Relaxed structures: Si0.875Ge0.125/Si0.90625Sn0.09375 on Si0.75Ge0.25(001)

Each layer is strained to the substrate's lattice, and an alloy is one quasirandom cell.

A superlattice of the two layers (Ge5Si88Sn3), relaxed in r2SCAN:
96
Lattice="7.7584 0 0 0 7.7584 0 0 0 32.9971" pbc="T T T"
Si 3.888 0.006 0.642
Si 3.894 3.879 0.647
Si 7.742 3.896 0.662
Si 7.749 7.747 0.656
Si 1.941 3.891 1.989
Si 5.817 3.885 2.027
Si 1.941 7.75 1.997
Si 5.817 7.756 2.017
Si 1.916 1.946 3.329
Si 5.842 1.939 3.365
Si 1.947 5.815 3.366
Si 5.811 5.822 3.385
Si 0.014 1.944 4.724
Ge 3.865 1.943 4.728
Si 0.006 5.815 4.723
Si 3.872 5.815 4.745
Si 0.007 3.881 6.09
Si 3.873 3.897 6.124
Si 3.848 7.74 6.103
Si 0.032 7.756 6.069
Ge 5.828 0.019 7.448
Si 1.931 3.886 7.474
Si 5.828 3.861 7.451
Si 1.931 7.751 7.472
Si 1.915 1.939 8.817
Si 5.844 1.964 8.839
Si 1.935 5.818 8.844
Ge 5.823 5.792 8.868
Si 0.007 1.943 10.208
Ge 3.874 1.942 10.211
Si 0.032 5.815 10.231
Si 3.847 5.815 10.234
Si 0.014 3.878 11.576
Si 3.866 3.899 11.605
Si 3.873 7.737 11.599
Si 0.007 7.758 11.57
Si 5.828 3.886 12.924
Si 5.828 7.748 12.932
Si 1.931 3.878 12.96
Si 1.931 7.755 12.951
Si 1.915 1.936 14.302
Si 5.844 1.943 14.265
Si 1.931 5.818 14.318
Si 5.828 5.811 14.298
Ge 3.894 1.941 15.661
Si 7.743 1.94 15.662
Si 3.889 5.812 15.656
Si 7.75 5.812 15.676
Si 7.738 0.001 17.018
Si 3.888 3.903 17.046
Si 7.75 3.872 17.037
Si 3.9 7.728 17.027
Si 1.942 7.757 18.328
Si 1.942 3.873 18.385
Si 5.817 3.883 18.417
Si 5.817 7.746 18.414
Si 1.955 1.904 19.71
Si 1.935 5.846 19.691
Si 5.805 1.935 19.769
Si 5.822 5.815 19.796
Si 0.029 1.909 21.067
Si 3.852 1.911 21.129
Si 0.053 5.835 21.099
Si 3.824 5.835 21.096
Si 0.143 3.855 22.372
Si 3.732 3.888 22.42
Si 0.031 0.01 22.479
Si 3.854 7.734 22.524
Sn 5.839 3.956 23.807
Si 5.845 7.687 23.81
Si 1.919 0.02 23.918
Si 1.912 3.852 23.907
Si 1.828 5.816 25.223
Si 1.931 1.936 25.349
Si 5.952 5.945 25.325
Sn 5.805 1.832 25.466
Sn 3.861 5.843 26.749
Si 0.04 5.85 26.75
Si 0.14 1.93 26.869
Si 3.722 1.924 26.886
Si 0.027 3.908 28.154
Si 0.058 7.747 28.196
Si 3.824 0.09 28.308
Si 3.851 3.797 28.264
Si 5.842 0.026 29.541
Si 5.841 3.861 29.538
Si 1.915 3.894 29.596
Si 1.915 7.753 29.65
Si 5.851 1.943 30.93
Si 5.818 5.822 30.885
Si 1.908 1.956 30.963
Si 1.937 5.811 30.973
Si 3.888 1.947 32.273
Si 7.749 1.947 32.33
Si 3.899 5.818 32.287
Si 7.736 5.817 32.284
